Relaxed surfaces of HgGa2GeAs4 (I-4)

Miller indices refer to the conventional cell with roughly a = 5.8 Å, c = 11.6 Å. A slab's termination, or an adsorbate's site, needn't be the most stable one. Unless it was free, the lattice is the bulk crystal's, which may come from another functional.

A (121) slab (20 As, 10 Ga, 5 Ge and 5 Hg atoms), relaxed in r2SCAN with the first 14 atoms held:
40
Lattice="7.0699 0 0 0.0033 10.8008 0 0 0 26.373" pbc="T T F"
Hg 2.358 4.629 11.113
As 3.496 9.233 11.337
Ge 1.181 8.487 11.743
As 2.335 2.227 12.11
Ga 0 1.543 12.373
As 1.155 6.24 12.762
Ga 5.893 5.401 13.003
As 0.09 10.074 13.284
Hg 4.715 9.258 13.633
As 5.851 3.061 13.857
Ge 3.535 2.315 14.263
As 4.693 6.857 14.63
Ga 2.358 6.172 14.893
As 3.51 0.069 15.282
As 4.451 4.634 7.273
As 3.706 7.005 7.603
As 2.816 0.781 8.008
Ga 2.652 3.161 7.982
Ga 1.528 6.82 8.629
Hg 0.452 0.399 8.833
As 0.89 4.533 8.817
Ge 5.655 3.986 9.359
As 0.024 8.531 9.549
Ga 4.72 7.69 9.777
As 5.76 1.649 10.229
Ga 3.437 0.751 10.414
As 4.762 5.56 10.925
Ga 1.159 10.083 15.493
As 2.343 3.878 15.75
Hg 6.839 3.285 16.333
As 0.997 7.684 16.306
Ge 5.748 6.93 16.857
As 0.041 0.781 17.103
Ga 4.818 10.743 17.46
Ga 3.921 3.577 17.602
As 5.87 4.877 18.173
Hg 2.659 8.117 18.157
As 5.086 8.544 18.583
Ge 1.752 0.089 18.757
As 3.646 1.571 18.98

A (102) slab (24 As, 12 Ga, 6 Ge and 6 Hg atoms), relaxed in r2SCAN with the first 16 atoms held:
48
Lattice="5.7739 0 0 0 16.3281 0 0 0 24.4961" pbc="T T F"
As 1.387 0.079 11.194
Ge 2.887 2.037 11.22
As 1.521 4.09 11.152
Ga 2.887 6.119 11.22
Ga 2.887 10.201 11.22
As 1.366 12.174 11.232
Hg 2.887 14.284 11.22
As 1.5 8.134 11.303
As 4.274 6.202 13.235
As 4.408 10.212 13.193
As 4.253 1.969 13.273
Hg 0 4.078 13.261
Ge 0 8.16 13.261
Ga 0 12.242 13.261
As 4.387 14.257 13.344
Ga 0 16.324 13.261
As 1.577 8.175 6.698
As 1.094 4.363 6.945
As 1.246 16.159 6.925
As 1.252 12.221 7.09
Hg 2.344 2.118 7.44
Ga 2.532 10.212 7.598
Ge 2.468 6.177 7.651
Ga 2.518 14.267 7.709
Hg 0.179 8.16 8.999
Ga 0.094 0.041 9.072
As 4.469 14.31 9.135
As 4.341 2.006 9.198
Ga 5.756 4.03 9.156
As 4.309 6.094 9.221
As 4.325 10.233 9.194
Ge 5.757 12.236 9.188
As 1.451 12.269 15.244
As 1.614 4.068 15.345
Ga 2.874 6.196 15.293
As 1.417 8.183 15.27
Ge 2.876 14.287 15.328
As 1.474 16.315 15.289
Ga 2.932 1.96 15.359
Hg 3.141 10.232 15.544
Ge 5.441 4.15 16.677
Ga 5.405 8.202 16.895
Ga 5.371 12.188 16.875
Hg 5.271 16.234 17.032
As 4.223 6.118 17.393
As 4.21 2.264 17.456
As 3.93 14.067 17.518
As 4.447 10.17 17.853

A (110) slab (12 As, 6 Ga, 3 Ge and 3 Hg atoms), relaxed in r2SCAN with the first 8 atoms held:
24
Lattice="7.0699 0 0 -2.3544 6.6663 0 0 0 24.456" pbc="T T F"
Hg 0 0 11.167
As 0.023 2.6 11.153
Ga 2.358 3.333 11.167
As 2.271 5.779 11.182
As 3.56 2.465 13.114
Ge 3.535 0 13.209
Ga -1.177 3.333 13.209
As -1.135 5.822 13.303
As 2.211 6.138 6.875
As -0.285 2.519 7.016
Hg 2.012 3.652 7.467
Ga 6.705 0.181 7.619
As -1.098 5.782 9.034
Ge 5.889 3.315 9.107
Ga 1.249 6.663 9.053
As 3.569 2.485 9.217
As 2.388 5.882 15.208
As -0.021 2.464 15.251
Ga -2.345 6.664 15.295
Hg 2.532 3.228 15.41
Ga 3.245 0.263 16.81
Ge 5.541 3.483 16.811
As -1.296 5.85 17.435
As 3.584 2.497 17.798

A (001) slab (24 As, 12 Ga, 6 Ge and 6 Hg atoms), relaxed in r2SCAN with the first 28 atoms held:
48
Lattice="8.1655 0 0 0 8.1655 0 0 0 31.4555" pbc="T T F"
As 8.151 1.947 11.359
As 4.097 2.136 11.359
As 4.068 6.03 11.359
As 0.015 6.219 11.359
Ga 0 0 12.842
Hg 4.083 0 12.842
Hg 0 4.083 12.842
Ga 4.083 4.083 12.842
As 1.947 0.015 14.325
As 2.136 4.068 14.325
As 6.03 4.097 14.325
As 6.219 8.151 14.325
Ge 2.041 2.041 15.728
Ga 6.124 2.041 15.728
Ga 2.041 6.124 15.728
Ge 6.124 6.124 15.728
As 4.068 1.947 17.131
As 0.015 2.136 17.131
As 8.151 6.03 17.131
As 4.097 6.219 17.131
Hg 0 0 18.614
Ga 4.083 0 18.614
Ga 0 4.083 18.614
Hg 4.083 4.083 18.614
As 6.03 0.015 20.097
As 1.947 4.097 20.097
As 6.219 4.068 20.097
As 2.136 8.151 20.097
Ga 4.083 0 6.542
Hg 0 0 7.954
As 1.268 4.103 8.471
As 6.897 4.063 8.471
As 5.766 0.041 8.577
As 2.399 8.125 8.577
Ga 1.999 2.125 9.923
Ga 6.166 6.041 9.923
Ge 6.171 2.136 9.952
Ge 1.994 6.03 9.952
Ga 1.951 2.003 21.544
Ge 6.193 2.007 21.507
Ge 1.972 6.158 21.507
Ga 6.214 6.162 21.544
As 8.112 1.607 23.041
As 4.127 1.806 22.987
As 4.038 6.359 22.987
As 0.053 6.559 23.041
Ga 4.083 4.083 23.148
Hg 0 4.083 23.454

A (101) slab (24 As, 12 Ga, 6 Ge and 6 Hg atoms), relaxed in r2SCAN with the first 24 atoms held:
48
Lattice="7.0699 0 0 -2.3544 10.5411 0 0 0 30.2447" pbc="T T F"
Hg 4.712 1.055 11.556
Hg 0 6.325 11.556
As 3.51 3.258 12.234
As -1.202 8.529 12.234
Ga 1.177 2.636 12.847
Ga 3.535 7.907 12.847
As -0.023 4.692 13.579
As 2.335 9.963 13.579
Ga 4.712 4.217 14.138
Ga 0 9.488 14.138
As 1.135 0.989 14.715
As 3.493 6.259 14.715
Ge 5.889 0.528 15.429
Ge 1.177 5.799 15.429
As 4.799 2.659 16.023
As 0.086 7.93 16.023
Hg 2.354 2.109 16.72
Hg 4.712 7.38 16.72
As 1.152 4.313 17.398
As 3.51 9.584 17.398
Ga 5.889 3.691 18.011
Ga 1.177 8.961 18.011
As 2.332 0.476 18.743
As 4.689 5.747 18.743
As 1.441 6.727 7.443
As 2.202 4.462 8.198
As 4.873 9.058 8.282
Ga -0.75 7.105 8.404
Ga 2.533 8.414 8.99
Ga 0.361 3.506 9.427
As 1.263 10.519 9.378
As 5.664 5.108 9.596
Ge -0.957 9.994 10.196
Ge 3.368 4.878 10.37
As 0.175 1.57 10.853
As 2.433 7.004 10.97
Ga 2.354 5.184 19.315
Ga -2.309 10.475 19.333
As 5.782 1.969 19.82
As 1.037 7.243 19.874
Ge -1.291 6.957 20.622
Ge 3.581 1.132 20.81
As 2.304 3.399 21.128
Hg 2.678 8.476 21.314
As -1.999 9.172 21.442
Hg -0.378 3.568 21.602
Ga 4.013 4.629 22.134
As -1.159 5.77 22.846
